Relaxed structures: C2/c Bi2Se3O10(100) on C2/m As2Te3(001)

2 cells of Bi2Se3O10(100) on 4 of As2Te3(001), with [001] along [010]; the film is strained by +0.2% and −1.2% in the plane and +0.5% along its normal. The learned potential PET-MAD placed the film on the substrate, for up to three pairs of terminations. DFT then relaxed up to 6 Å on each side of the interface, with the rest of the substrate held and the rest of the film rigid, and the same atoms of each slab alone.

The interface (48 As, 24 Bi, 120 O, 36 Se and 72 Te atoms), relaxed in r2SCAN+rVV10:
300
Lattice="-8.0433 0 0 0 -14.6534 0 0 0 67.2" pbc="T T F"
As -6.018 -7.676 7.118
As -1.996 -7.676 7.118
As -8.029 -0.349 7.118
As -4.007 -0.349 7.118
Te -8.04 -12.551 7.965
Te -4.019 -12.551 7.965
Te -6.029 -5.224 7.965
Te -2.008 -5.224 7.965
Te -8.029 -8.746 8.555
Te -4.008 -8.746 8.555
Te -6.018 -1.419 8.555
Te -1.997 -1.419 8.555
As -6.036 -13.354 9.934
As -2.014 -13.354 9.934
As -4.025 -6.027 9.934
As -0.003 -6.027 9.934
Te -6.032 -10.848 11.031
Te -2.01 -10.848 11.031
Te -4.021 -3.521 11.031
Te 0.001 -3.521 11.031
Te -4.023 -14.357 11.687
Te -0.002 -14.357 11.687
Te -6.034 -7.03 11.687
Te -2.012 -7.03 11.687
As -4.022 -11.829 12.783
As 0 -11.829 12.783
As -6.032 -4.503 12.783
As -2.011 -4.503 12.783
Te -4.022 -9.211 14.243
Te 0 -9.211 14.243
Te -6.032 -1.884 14.243
Te -2.011 -1.884 14.243
Te -6.032 -12.734 14.714
Te -2.011 -12.734 14.714
Te -4.022 -5.407 14.714
Te 0 -5.407 14.714
As -6.032 -10.3 15.741
As -2.011 -10.3 15.741
As -4.022 -2.974 15.741
As 0 -2.974 15.741
As -4.022 -14.109 16.994
As 0 -14.109 16.994
As -6.032 -6.782 16.994
As -2.011 -6.782 16.994
Te -4.022 -11.675 18.021
Te 0 -11.675 18.021
Te -6.032 -4.349 18.021
Te -2.011 -4.349 18.021
Te -4.022 -7.872 18.492
Te 0 -7.872 18.492
Te -6.032 -0.545 18.492
Te -2.011 -0.545 18.492
As -6.032 -12.58 19.952
As -2.011 -12.58 19.952
As -4.022 -5.253 19.952
As 0 -5.253 19.952
Te -6.032 -10.048 21.037
Te -2.011 -10.048 21.037
Te -4.022 -2.721 21.037
Te 0 -2.721 21.037
Te -4.022 -13.552 21.687
Te 0 -13.552 21.687
Te -6.032 -6.225 21.687
Te -2.011 -6.225 21.687
As -4.022 -11.02 22.773
As 0 -11.02 22.773
As -6.032 -3.693 22.773
As -2.011 -3.693 22.773
Te -4.022 -8.401 24.232
Te 0 -8.401 24.232
Te -6.032 -1.075 24.232
Te -2.011 -1.075 24.232
Te -6.032 -11.924 24.704
Te -2.011 -11.924 24.704
Te -4.022 -4.597 24.704
Te 0 -4.597 24.704
As -6.032 -9.491 25.73
As -2.011 -9.491 25.73
As -4.022 -2.164 25.73
As 0 -2.164 25.73
As -4.022 -13.299 26.984
As 0 -13.299 26.984
As -6.032 -5.972 26.984
As -2.011 -5.972 26.984
Te -4.022 -10.866 28.011
Te 0 -10.866 28.011
Te -6.032 -3.539 28.011
Te -2.011 -3.539 28.011
Te -6.032 -14.389 28.482
Te -2.011 -14.389 28.482
Te -4.022 -7.062 28.482
Te 0 -7.062 28.482
As -6.032 -11.77 29.942
As -2.011 -11.77 29.942
As -4.022 -4.443 29.942
As 0 -4.443 29.942
Te -6.018 -9.281 31.119
Te -1.984 -9.276 31.093
Te -8.035 -1.946 31.095
Te -4.019 -1.941 31.07
Te 0 -12.8 31.649
Te -6.029 -5.472 31.648
Te -4.011 -12.798 31.658
Te -2.02 -5.468 31.654
As -8.028 -10.335 32.812
As -3.976 -10.336 32.811
As -6.039 -3.002 32.794
As -2.049 -2.991 32.785
Te -2.01 -0.316 34.145
Te -8.011 -7.675 34.169
Te -4.018 -7.656 34.171
Te -6.049 -0.331 34.158
Te -0.007 -3.848 34.633
Te -5.989 -11.182 34.669
Te -2.002 -11.165 34.788
Te -4 -3.822 34.76
As -6 -8.753 35.619
As -1.994 -8.724 35.632
As -4.019 -1.379 35.615
As -0.017 -1.42 35.579
O -8.002 -13.308 37.149
O -6.568 -6.015 37.132
O -7.373 -10.673 37.739
O -6.214 -3.306 37.669
O -5.394 -12.685 37.836
Se -7.081 -4.659 37.848
Se -7.007 -12.253 37.853
O -0.683 -4.335 37.929
O -2.534 -2.83 39.218
O -2.54 -10.328 39.277
Se -0.096 -8.512 39.349
Se -0.067 -1.106 39.266
Se -4.096 -9.715 39.361
Se -4.107 -2.251 39.359
O -6.489 -0.646 39.514
O -7.205 -12.518 39.582
O -6.496 -8.104 39.596
O -6.994 -5.09 39.551
Bi -5.282 -13.521 40.128
O -0.984 -7.298 40.156
Bi -5.279 -6.354 40.189
Bi -1.117 -4.305 40.221
O -1.022 -0.016 40.164
O -4.91 -10.836 40.404
O -4.836 -3.43 40.386
O -3.943 -8.424 40.536
O -0.034 -2.397 40.47
Bi -1.128 -11.69 40.568
O -3.947 -0.987 40.568
O -0.15 -9.686 40.653
O -3.239 -5.939 41.812
O -3.242 -13.256 41.88
O -6.281 -6.75 42.039
O -6.316 -14.072 42.074
O -7.315 -11.62 42.11
O -7.294 -4.29 42.064
O -2.385 -3.418 42.108
Bi -2.075 -0.592 42.123
O -2.362 -10.791 42.245
Bi -5.917 -9.885 42.223
Bi -2.014 -7.847 42.151
Bi -5.917 -2.551 42.165
O -0.807 -13.4 42.667
O -0.754 -6.09 42.755
Se -3.11 -4.629 43.029
Se -7.227 -13.075 43.087
Se -3.147 -12.02 43.14
O -4.779 -11.554 43.133
Se -7.186 -5.68 43.066
O -4.763 -4.217 43.067
O -4.136 -8.811 43.481
O -0.104 -8.651 43.512
O -4.136 -1.485 43.481
O -0.104 -1.325 43.512
O -2.633 -14.428 44.618
O -6.726 -10.499 44.612
O -2.633 -7.101 44.618
O -6.726 -3.172 44.612
Se -0.018 -9.566 44.888
Se -4.033 -7.918 44.874
Se -0.018 -2.239 44.888
Se -4.033 -0.591 44.874
O -5.366 -14.31 45.147
O -1.412 -10.393 45.144
O -5.366 -6.983 45.147
O -1.412 -3.066 45.144
O -3.95 -8.831 46.252
O -7.965 -8.671 46.279
O -3.95 -1.505 46.252
O -7.965 -1.344 46.279
O -7.411 -13.366 46.706
Se -1.012 -12.959 46.677
Se -5.037 -11.836 46.683
O -7.411 -6.039 46.706
Se -1.012 -5.633 46.677
Se -5.037 -4.509 46.683
O -3.376 -11.514 46.767
O -3.376 -4.187 46.767
Bi -2.139 -9.798 47.547
Bi -2.139 -2.471 47.547
Bi -6.152 -7.695 47.558
Bi -6.152 -0.368 47.558
O -1.753 -14.128 47.675
O -5.801 -10.646 47.65
O -1.753 -6.802 47.675
O -5.801 -3.319 47.65
O -4.995 -13.116 47.906
O -0.929 -11.679 47.888
O -4.995 -5.79 47.906
O -0.929 -4.352 47.888
O -0.09 -9.471 49.178
O -4.056 -8.031 49.158
O -0.09 -2.145 49.178
O -4.056 -0.704 49.158
O -7.295 -14.354 49.395
O -3.25 -10.5 49.42
O -7.295 -7.027 49.395
O -3.25 -3.173 49.42
Bi -2.899 -13.452 49.506
Bi -6.913 -11.35 49.521
Bi -2.899 -6.125 49.506
Bi -6.913 -4.024 49.521
O -5.68 -9.63 50.303
O -5.68 -2.304 50.303
Se -4.018 -9.308 50.385
Se -0.001 -8.193 50.39
O -1.644 -7.777 50.363
Se -4.018 -1.981 50.385
Se -0.001 -0.866 50.39
O -1.644 -0.45 50.363
O -1.092 -12.475 50.785
O -5.103 -12.315 50.816
O -1.092 -5.148 50.785
O -5.103 -4.988 50.816
O -3.682 -14.162 51.916
O -7.632 -10.764 51.921
O -3.682 -6.835 51.916
O -7.632 -3.438 51.921
Se -5.017 -13.23 52.192
Se -0.988 -11.581 52.177
Se -5.017 -5.903 52.192
Se -0.988 -4.255 52.177
O -6.411 -14.056 52.448
O -6.411 -6.73 52.448
O -2.321 -10.647 52.451
O -2.321 -3.32 52.451
O -0.906 -12.495 53.555
O -4.92 -12.334 53.582
O -0.906 -5.168 53.555
O -4.92 -5.007 53.582
O -4.293 -9.597 54.014
Se -5.953 -9.199 54.031
Se -1.852 -8.151 54.001
O -4.293 -2.27 54.014
Se -5.953 -1.872 54.031
Se -1.852 -0.825 54.001
O -0.248 -7.733 54.301
O -0.248 -0.406 54.301
Bi -3.121 -11.282 54.841
Bi -3.121 -3.955 54.841
Bi -7.032 -13.283 54.919
Bi -7.032 -5.956 54.919
O -2.756 -14.393 55.009
O -6.672 -10.389 54.981
O -1.77 -9.528 55.04
O -2.756 -7.067 55.009
O -6.672 -3.062 54.981
O -1.77 -2.202 55.04
O -5.811 -7.878 55.22
O -5.811 -0.551 55.22
O -5.074 -12.816 56.498
O -0.854 -11.523 56.51
O -5.074 -5.489 56.498
O -0.854 -4.196 56.51
O -4.111 -10.392 56.679
O -4.111 -3.066 56.679
Bi -3.829 -7.553 56.799
Bi -3.829 -0.226 56.799
O -8.038 -13.922 56.897
Bi -7.938 -9.595 56.884
O -8.038 -6.596 56.897
Bi -7.938 -2.269 56.884
O -2.568 -13.136 57.47
O -2.568 -5.809 57.47
O -2 -8.586 57.587
O -2 -1.259 57.587
Se -4.859 -11.546 57.71
Se -4.859 -4.22 57.71
Se -0.927 -12.779 57.755
Se -0.927 -5.453 57.755
O -6.418 -10.965 57.879
O -6.418 -3.638 57.879
O -0.595 -10.028 59.077
O -0.595 -2.702 59.077
Se -1.904 -8.995 59.278
Se -1.904 -1.668 59.278
O -3.293 -9.725 59.654
O -3.293 -2.398 59.654
O -1.521 -7.655 60.082
O -1.521 -0.328 60.082

The strained slab of C2/c Bi2Se3O10(100) alone (24 Bi, 120 O and 36 Se atoms), relaxed in r2SCAN+rVV10:
180
Lattice="-8.0433 0 0 0 -14.6534 0 0 0 38.4" pbc="T T F"
O -7.476 -12.846 7.495
O -7.591 -6.395 8.021
O -5.873 -4.221 8.122
O -6.423 -10.458 8.432
Se -6.554 -12.063 8.537
Se -7.207 -4.956 8.631
O -5.061 -12.807 8.824
O -0.492 -3.936 8.814
O -2.45 -10.25 10.146
O -2.526 -2.706 10.095
Se -0.081 -1.02 10.132
O -7.185 -12.384 10.15
Se -4.016 -9.63 10.212
Se -8.018 -8.473 10.173
Se -4.109 -2.147 10.162
O -6.502 -0.57 10.302
O -7.021 -5.203 10.357
O -6.386 -8.064 10.47
Bi -5.32 -13.447 11.03
O -0.902 -7.325 11.021
Bi -1.084 -4.199 11.033
O -0.964 -14.546 11.055
Bi -5.232 -6.291 11.118
O -4.825 -10.758 11.243
O -4.888 -3.304 11.169
Bi -1.056 -11.66 11.348
O -3.96 -0.851 11.329
O -0.009 -9.716 11.434
O -3.865 -8.337 11.391
O -0.035 -2.297 11.352
O -3.186 -13.225 12.715
O -3.196 -5.929 12.668
O -7.198 -11.735 12.836
O -6.278 -6.745 12.92
O -7.277 -4.281 12.854
O -2.364 -3.407 12.938
O -6.386 -14.212 12.99
Bi -5.912 -9.899 13.048
Bi -1.983 -7.842 12.995
Bi -5.933 -2.509 13.013
Bi -2.044 -0.523 12.993
O -2.289 -10.769 13.062
O -0.795 -13.387 13.652
O -0.735 -6.08 13.658
O -4.765 -4.223 13.824
O -4.728 -11.548 13.945
Se -7.173 -5.639 13.919
Se -3.1 -4.606 13.864
Se -7.186 -13.104 13.965
Se -3.086 -11.981 13.969
O -4.139 -8.834 14.321
O -4.139 -1.508 14.321
O -0.107 -8.675 14.351
O -0.107 -1.348 14.351
O -2.636 -14.451 15.457
O -6.729 -10.522 15.452
O -2.636 -7.124 15.457
O -6.729 -3.196 15.452
Se -0.021 -9.589 15.727
Se -4.036 -7.941 15.713
Se -0.021 -2.263 15.727
Se -4.036 -0.615 15.713
O -5.369 -14.333 15.986
O -1.415 -10.416 15.984
O -5.369 -7.007 15.986
O -1.415 -3.09 15.984
O -3.953 -8.855 17.091
O -7.968 -8.694 17.118
O -3.953 -1.528 17.091
O -7.968 -1.367 17.118
O -7.414 -13.389 17.545
Se -1.015 -12.983 17.517
Se -5.04 -11.859 17.523
O -7.414 -6.063 17.545
Se -1.015 -5.656 17.517
Se -5.04 -4.532 17.523
O -3.379 -11.537 17.607
O -3.379 -4.21 17.607
Bi -2.142 -9.821 18.387
Bi -6.155 -7.718 18.397
Bi -2.142 -2.495 18.387
Bi -6.155 -0.391 18.397
O -1.756 -14.152 18.514
O -5.804 -10.669 18.49
O -1.756 -6.825 18.514
O -5.804 -3.342 18.49
O -4.998 -13.14 18.745
O -0.932 -11.702 18.728
O -4.998 -5.813 18.745
O -0.932 -4.375 18.728
O -0.093 -9.495 20.018
O -4.059 -8.054 19.998
O -0.093 -2.168 20.018
O -4.059 -0.727 19.998
O -7.298 -14.377 20.234
O -7.298 -7.05 20.234
Bi -2.902 -13.475 20.345
O -3.253 -10.523 20.26
Bi -2.902 -6.148 20.345
O -3.253 -3.197 20.26
Bi -6.916 -11.373 20.36
Bi -6.916 -4.047 20.36
O -5.683 -9.654 21.143
O -5.683 -2.327 21.143
Se -4.021 -9.331 21.224
Se -0.004 -8.216 21.23
O -1.647 -7.8 21.203
Se -4.021 -2.005 21.224
Se -0.004 -0.889 21.23
O -1.647 -0.473 21.203
O -1.095 -12.498 21.624
O -1.095 -5.171 21.624
O -5.106 -12.338 21.655
O -5.106 -5.011 21.655
O -3.685 -14.185 22.756
O -7.635 -10.788 22.761
O -3.685 -6.859 22.756
O -7.635 -3.461 22.761
Se -5.02 -13.253 23.031
Se -0.991 -11.605 23.017
Se -5.02 -5.926 23.031
Se -0.991 -4.278 23.017
O -6.414 -14.08 23.288
O -2.324 -10.67 23.29
O -6.414 -6.753 23.288
O -2.324 -3.343 23.29
O -0.909 -12.518 24.395
O -4.923 -12.357 24.422
O -0.909 -5.191 24.395
O -4.923 -5.031 24.422
Se -1.855 -8.175 24.841
Se -1.855 -0.848 24.841
O -4.296 -9.62 24.853
Se -5.956 -9.222 24.871
O -4.296 -2.293 24.853
Se -5.956 -1.895 24.871
O -0.251 -7.756 25.141
O -0.251 -0.43 25.141
Bi -3.124 -11.305 25.68
Bi -3.124 -3.978 25.68
O -2.759 -14.417 25.849
Bi -7.035 -13.306 25.759
O -6.675 -10.412 25.821
O -2.759 -7.09 25.849
Bi -7.035 -5.979 25.759
O -6.675 -3.085 25.821
O -1.773 -9.552 25.88
O -1.773 -2.225 25.88
O -5.814 -7.901 26.06
O -5.814 -0.574 26.06
O -5.077 -12.839 27.337
O -5.077 -5.513 27.337
O -0.857 -11.546 27.35
O -0.857 -4.219 27.35
O -4.114 -10.416 27.519
O -4.114 -3.089 27.519
Bi -3.832 -7.576 27.638
Bi -3.832 -0.249 27.638
O -8.041 -13.945 27.737
Bi -7.941 -9.619 27.723
O -8.041 -6.619 27.737
Bi -7.941 -2.292 27.723
O -2.571 -13.159 28.31
O -2.571 -5.832 28.31
O -2.003 -8.609 28.427
O -2.003 -1.283 28.427
Se -0.93 -12.803 28.595
Se -4.862 -11.57 28.55
Se -0.93 -5.476 28.595
Se -4.862 -4.243 28.55
O -6.421 -10.988 28.719
O -6.421 -3.661 28.719
O -0.598 -10.052 29.916
O -0.598 -2.725 29.916
Se -1.907 -9.018 30.118
Se -1.907 -1.691 30.118
O -3.296 -9.748 30.494
O -3.296 -2.421 30.494
O -1.524 -7.678 30.922
O -1.524 -0.352 30.922
